Relaxed structures from a DFT study of H2S adsorbed on Pt(111), with a quarter layer of O in fcc hollows (2×2)

They can include metastable forms and reference structures, such as a clean host or a free molecule. Learned potentials proposed many of the starting structures, and made any amorphous part.

A slab (H2O4Pt64S), relaxed in r2SCAN+rVV10 with the first 32 atoms held:
71
Lattice="11.1024 0 0 -5.5512 9.615 0 0 0 25" pbc="T T F"
Pt 0 1.603 5
Pt 2.776 1.603 5
Pt 5.551 1.603 5
Pt 8.327 1.603 5
Pt -1.388 4.006 5
Pt 1.388 4.006 5
Pt 4.163 4.006 5
Pt 6.939 4.006 5
Pt -2.776 6.41 5
Pt 0 6.41 5
Pt 2.776 6.41 5
Pt 5.551 6.41 5
Pt -4.163 8.814 5
Pt -1.388 8.814 5
Pt 1.388 8.814 5
Pt 4.163 8.814 5
Pt 1.388 0.801 7.266
Pt 4.163 0.801 7.266
Pt 6.939 0.801 7.266
Pt 9.715 0.801 7.266
Pt 0 3.205 7.266
Pt 2.776 3.205 7.266
Pt 5.551 3.205 7.266
Pt 8.327 3.205 7.266
Pt -1.388 5.609 7.266
Pt 1.388 5.609 7.266
Pt 4.163 5.609 7.266
Pt 6.939 5.609 7.266
Pt -2.776 8.012 7.266
Pt 0 8.012 7.266
Pt 2.776 8.012 7.266
Pt 5.551 8.012 7.266
Pt -1.35 2.373 9.491
Pt 4.202 2.376 9.492
Pt -2.745 4.789 9.506
Pt 0.045 4.788 9.489
Pt 2.803 4.793 9.501
Pt 5.591 4.787 9.498
Pt -4.127 7.187 9.498
Pt 1.427 7.205 9.521
Pt -5.525 9.6 9.501
Pt -2.734 9.598 9.49
Pt 0.045 9.59 9.529
Pt 2.801 9.586 9.525
Pt 1.429 2.382 9.624
Pt 6.979 2.386 9.622
Pt -1.354 7.185 9.619
Pt 4.208 7.186 9.622
Pt -1.328 3.973 11.732
Pt 4.218 3.974 11.734
Pt -4.108 8.784 11.734
Pt 2.776 1.603 11.85
Pt 8.343 1.622 11.839
Pt -0.011 6.388 11.825
Pt 2.884 6.393 11.85
Pt -1.365 8.728 11.841
Pt 0.105 1.607 11.865
Pt 5.64 1.623 11.853
Pt 1.438 3.916 11.866
Pt 6.988 3.927 11.868
Pt -2.685 6.406 11.866
Pt 5.56 6.406 11.851
Pt 4.235 8.73 11.853
Pt 1.436 8.78 11.862
O 4.218 0.767 13.009
O 9.774 0.775 13
O 1.437 5.582 13.009
O 6.99 5.579 13.016
S 1.477 8.797 14.179
H 1.212 7.501 14.47
H 0.211 9.184 14.473

A slab (H2O4Pt64S), relaxed in r2SCAN+rVV10 with the first 32 atoms held:
71
Lattice="11.1024 0 0 -5.5512 9.615 0 0 0 25" pbc="T T F"
Pt 0 1.603 5
Pt 2.776 1.603 5
Pt 5.551 1.603 5
Pt 8.327 1.603 5
Pt -1.388 4.006 5
Pt 1.388 4.006 5
Pt 4.163 4.006 5
Pt 6.939 4.006 5
Pt -2.776 6.41 5
Pt 0 6.41 5
Pt 2.776 6.41 5
Pt 5.551 6.41 5
Pt -4.163 8.814 5
Pt -1.388 8.814 5
Pt 1.388 8.814 5
Pt 4.163 8.814 5
Pt 1.388 0.801 7.266
Pt 4.163 0.801 7.266
Pt 6.939 0.801 7.266
Pt 9.715 0.801 7.266
Pt 0 3.205 7.266
Pt 2.776 3.205 7.266
Pt 5.551 3.205 7.266
Pt 8.327 3.205 7.266
Pt -1.388 5.609 7.266
Pt 1.388 5.609 7.266
Pt 4.163 5.609 7.266
Pt 6.939 5.609 7.266
Pt -2.776 8.012 7.266
Pt 0 8.012 7.266
Pt 2.776 8.012 7.266
Pt 5.551 8.012 7.266
Pt -1.352 2.374 9.491
Pt 4.2 2.375 9.492
Pt -2.745 4.79 9.506
Pt 0.043 4.791 9.491
Pt 2.801 4.791 9.498
Pt 5.591 4.786 9.497
Pt -4.125 7.188 9.498
Pt 1.424 7.206 9.521
Pt -5.524 9.601 9.498
Pt -2.733 9.597 9.492
Pt 0.043 9.59 9.533
Pt 2.799 9.586 9.521
Pt 1.424 2.383 9.624
Pt 6.978 2.386 9.622
Pt -1.353 7.186 9.623
Pt 4.208 7.185 9.618
Pt -1.33 3.973 11.733
Pt 4.216 3.975 11.733
Pt -4.11 8.784 11.733
Pt 2.773 1.604 11.848
Pt 8.339 1.621 11.836
Pt -0.011 6.391 11.837
Pt 2.883 6.39 11.839
Pt 5.56 6.405 11.849
Pt 4.234 8.73 11.839
Pt 0.102 1.607 11.867
Pt 5.636 1.625 11.855
Pt 1.435 3.916 11.866
Pt 6.987 3.928 11.867
Pt -2.684 6.408 11.868
Pt -1.365 8.729 11.855
Pt 1.445 8.782 11.863
O 4.209 0.775 13
O 9.765 0.768 13.009
O 1.442 5.582 13.009
O 6.99 5.58 13.016
S 1.409 8.804 14.18
H 1.696 7.513 14.474
H 2.668 9.211 14.473

A slab (H2O4Pt64S), relaxed in r2SCAN+rVV10 with the first 32 atoms held:
71
Lattice="11.1024 0 0 -5.5512 9.615 0 0 0 25" pbc="T T F"
Pt 0 1.603 5
Pt 2.776 1.603 5
Pt 5.551 1.603 5
Pt 8.327 1.603 5
Pt -1.388 4.006 5
Pt 1.388 4.006 5
Pt 4.163 4.006 5
Pt 6.939 4.006 5
Pt -2.776 6.41 5
Pt 0 6.41 5
Pt 2.776 6.41 5
Pt 5.551 6.41 5
Pt -4.163 8.814 5
Pt -1.388 8.814 5
Pt 1.388 8.814 5
Pt 4.163 8.814 5
Pt 1.388 0.801 7.266
Pt 4.163 0.801 7.266
Pt 6.939 0.801 7.266
Pt 9.715 0.801 7.266
Pt 0 3.205 7.266
Pt 2.776 3.205 7.266
Pt 5.551 3.205 7.266
Pt 8.327 3.205 7.266
Pt -1.388 5.609 7.266
Pt 1.388 5.609 7.266
Pt 4.163 5.609 7.266
Pt 6.939 5.609 7.266
Pt -2.776 8.012 7.266
Pt 0 8.012 7.266
Pt 2.776 8.012 7.266
Pt 5.551 8.012 7.266
Pt -1.334 2.381 9.5
Pt 4.21 2.376 9.504
Pt -2.735 4.779 9.512
Pt 0.044 4.807 9.529
Pt 2.814 4.787 9.497
Pt 5.6 4.782 9.504
Pt -4.111 7.182 9.501
Pt 1.407 7.174 9.533
Pt -5.516 9.596 9.518
Pt -2.722 9.587 9.502
Pt 0.045 9.596 9.512
Pt 2.823 9.582 9.5
Pt 1.437 2.345 9.575
Pt 6.991 2.376 9.611
Pt -1.349 7.19 9.621
Pt 4.239 7.2 9.575
Pt -4.108 8.785 11.736
Pt 2.783 1.62 11.849
Pt 8.35 1.595 11.839
Pt -1.303 3.964 11.755
Pt 1.477 3.992 11.803
Pt 4.213 3.98 11.757
Pt 2.837 6.345 11.803
Pt -2.673 6.411 11.825
Pt 5.542 6.399 11.848
Pt -1.333 8.728 11.831
Pt 1.474 8.77 11.752
Pt 0.141 1.627 11.876
Pt 5.669 1.602 11.868
Pt 7 3.91 11.869
Pt 4.217 8.684 11.874
Pt 0.112 6.353 11.979
O 4.229 0.773 12.995
O 9.793 0.758 12.976
O 6.999 5.572 12.998
S 0.103 6.287 14.159
H 0.03 4.972 14.529
H -1.168 6.601 14.561
O 1.086 6.995 14.964

A slab (H2O4Pt64S), relaxed in rev-vdW-DF2 with the first 32 atoms held:
71
Lattice="11.1835 0 0 -5.5917 9.6852 0 0 0 25.1825" pbc="T T F"
Pt 0 1.615 5.036
Pt 2.796 1.615 5.036
Pt 5.591 1.615 5.036
Pt 8.388 1.615 5.036
Pt -1.398 4.035 5.036
Pt 1.398 4.035 5.036
Pt 4.193 4.035 5.036
Pt 6.99 4.035 5.036
Pt -2.796 6.457 5.036
Pt 0 6.457 5.036
Pt 2.796 6.457 5.036
Pt 5.592 6.457 5.036
Pt -4.193 8.878 5.036
Pt -1.398 8.878 5.036
Pt 1.398 8.878 5.036
Pt 4.193 8.878 5.036
Pt 1.398 0.807 7.319
Pt 4.193 0.807 7.319
Pt 6.99 0.807 7.319
Pt 9.786 0.807 7.319
Pt 0 3.228 7.319
Pt 2.796 3.228 7.319
Pt 5.592 3.228 7.319
Pt 8.388 3.228 7.319
Pt -1.398 5.65 7.319
Pt 1.398 5.65 7.319
Pt 4.193 5.65 7.319
Pt 6.99 5.65 7.319
Pt -2.796 8.07 7.319
Pt 0 8.07 7.319
Pt 2.796 8.07 7.319
Pt 5.592 8.07 7.319
Pt -1.369 2.396 9.559
Pt 4.223 2.397 9.559
Pt -2.772 4.829 9.573
Pt 0.036 4.83 9.559
Pt 2.814 4.829 9.566
Pt 5.624 4.826 9.565
Pt -4.163 7.244 9.565
Pt 1.426 7.261 9.587
Pt -5.571 9.675 9.566
Pt -2.76 9.672 9.559
Pt 0.036 9.664 9.599
Pt 2.812 9.661 9.587
Pt 1.427 2.405 9.693
Pt 7.021 2.408 9.689
Pt -1.371 7.243 9.689
Pt 4.231 7.242 9.685
Pt -1.35 4.008 11.812
Pt 4.236 4.009 11.812
Pt -4.15 8.854 11.813
Pt 0.091 1.623 11.948
Pt 2.785 1.62 11.93
Pt 5.667 1.64 11.932
Pt 8.391 1.637 11.916
Pt 1.436 3.952 11.948
Pt 7.028 3.963 11.947
Pt -0.019 6.442 11.916
Pt 2.893 6.442 11.916
Pt -2.714 6.459 11.947
Pt 5.592 6.456 11.931
Pt -1.383 8.8 11.932
Pt 1.447 8.85 11.943
Pt 4.255 8.801 11.917
O 4.233 0.784 13.097
O 9.826 0.777 13.105
O 1.444 5.63 13.106
O 7.032 5.625 13.111
S 1.406 8.872 14.285
H 1.69 7.567 14.576
H 2.68 9.271 14.577

A slab (H2O4Pt64S), relaxed in vdW-DF2 with the first 32 atoms held:
71
Lattice="11.6431 0 0 -5.8215 10.0832 0 0 0 26.2175" pbc="T T F"
Pt 0 1.681 5.243
Pt 2.911 1.681 5.243
Pt 5.821 1.681 5.243
Pt 8.732 1.681 5.243
Pt -1.456 4.201 5.243
Pt 1.456 4.201 5.243
Pt 4.366 4.201 5.243
Pt 7.277 4.201 5.243
Pt -2.911 6.722 5.243
Pt 0 6.722 5.243
Pt 2.911 6.722 5.243
Pt 5.821 6.722 5.243
Pt -4.366 9.243 5.243
Pt -1.456 9.243 5.243
Pt 1.456 9.243 5.243
Pt 4.366 9.243 5.243
Pt 1.456 0.84 7.62
Pt 4.366 0.84 7.62
Pt 7.277 0.84 7.62
Pt 10.188 0.84 7.62
Pt 0 3.361 7.62
Pt 2.911 3.361 7.62
Pt 5.821 3.361 7.62
Pt 8.732 3.361 7.62
Pt -1.456 5.882 7.62
Pt 1.456 5.882 7.62
Pt 4.366 5.882 7.62
Pt 7.277 5.882 7.62
Pt -2.911 8.402 7.62
Pt 0 8.402 7.62
Pt 2.911 8.402 7.62
Pt 5.821 8.402 7.62
Pt -1.417 2.483 9.949
Pt 4.403 2.483 9.949
Pt 0.05 5.025 9.949
Pt -2.861 10.068 9.95
Pt -2.881 5.022 9.968
Pt 2.93 5.024 9.959
Pt 5.863 5.018 9.955
Pt -4.327 7.535 9.955
Pt 1.492 7.56 9.986
Pt 2.93 10.05 9.986
Pt -5.798 10.073 9.959
Pt 0.047 10.054 10.002
Pt 1.494 2.496 10.086
Pt 7.321 2.503 10.076
Pt -1.42 7.531 10.076
Pt 4.418 7.53 10.073
Pt -1.384 4.157 12.288
Pt 4.424 4.157 12.288
Pt -4.302 9.211 12.288
Pt 5.947 1.719 12.447
Pt 8.72 1.715 12.432
Pt -0.04 6.71 12.431
Pt 3.064 6.707 12.429
Pt -1.428 9.111 12.449
Pt 4.454 9.113 12.43
Pt 1.527 9.198 12.445
Pt 0.142 1.698 12.487
Pt 2.879 1.696 12.465
Pt 1.509 4.065 12.487
Pt 7.333 4.081 12.473
Pt -2.782 6.729 12.471
Pt 5.81 6.726 12.454
O 4.428 0.802 13.521
O 10.24 0.794 13.534
O 1.519 5.856 13.534
O 7.336 5.845 13.553
S 1.476 9.22 14.923
H 1.743 7.917 15.195
H 2.747 9.605 15.202

A slab (H2O4Pt64S), relaxed in RPBE with the first 32 atoms held:
71
Lattice="11.2922 0 0 -5.6461 9.7794 0 0 0 25.4275" pbc="T T F"
Pt 0 1.63 5.085
Pt 2.824 1.63 5.085
Pt 5.646 1.63 5.085
Pt 8.469 1.63 5.085
Pt -1.412 4.074 5.085
Pt 1.412 4.074 5.085
Pt 4.234 4.074 5.085
Pt 7.058 4.074 5.085
Pt -2.824 6.52 5.085
Pt 0 6.52 5.085
Pt 2.823 6.52 5.085
Pt 5.646 6.52 5.085
Pt -4.234 8.965 5.085
Pt -1.412 8.965 5.085
Pt 1.412 8.965 5.085
Pt 4.234 8.965 5.085
Pt 1.412 0.815 7.39
Pt 4.234 0.815 7.39
Pt 7.058 0.815 7.39
Pt 9.881 0.815 7.39
Pt 0 3.26 7.39
Pt 2.823 3.26 7.39
Pt 5.646 3.26 7.39
Pt 8.469 3.26 7.39
Pt -1.412 5.705 7.39
Pt 1.412 5.705 7.39
Pt 4.234 5.705 7.39
Pt 7.058 5.705 7.39
Pt -2.824 8.149 7.39
Pt 0 8.149 7.39
Pt 2.823 8.149 7.39
Pt 5.646 8.149 7.39
Pt -1.383 2.417 9.647
Pt 4.266 2.419 9.647
Pt 0.038 4.879 9.647
Pt -2.785 9.765 9.648
Pt -2.8 4.876 9.662
Pt 2.842 4.879 9.655
Pt 5.68 4.873 9.654
Pt -4.203 7.313 9.654
Pt 1.441 7.337 9.686
Pt -5.628 9.768 9.655
Pt 0.041 9.755 9.697
Pt 2.836 9.752 9.686
Pt 1.442 2.427 9.787
Pt 7.091 2.43 9.79
Pt -1.383 7.313 9.79
Pt 4.272 7.313 9.787
Pt -1.363 4.046 11.917
Pt 4.28 4.048 11.918
Pt -4.19 8.938 11.919
Pt 2.811 1.637 12.045
Pt 8.475 1.655 12.037
Pt -0.019 6.502 12.037
Pt 2.923 6.502 12.041
Pt 4.299 8.886 12.04
Pt 0.097 1.64 12.061
Pt 5.723 1.656 12.051
Pt 1.451 3.986 12.061
Pt 7.097 4 12.068
Pt -2.739 6.522 12.068
Pt 5.646 6.519 12.052
Pt -1.396 8.885 12.052
Pt 1.464 8.933 12.099
O 4.269 0.795 13.216
O 9.932 0.791 13.225
O 1.458 5.671 13.225
O 7.102 5.679 13.236
S 1.404 8.97 14.471
H 1.679 7.677 14.793
H 2.666 9.37 14.79
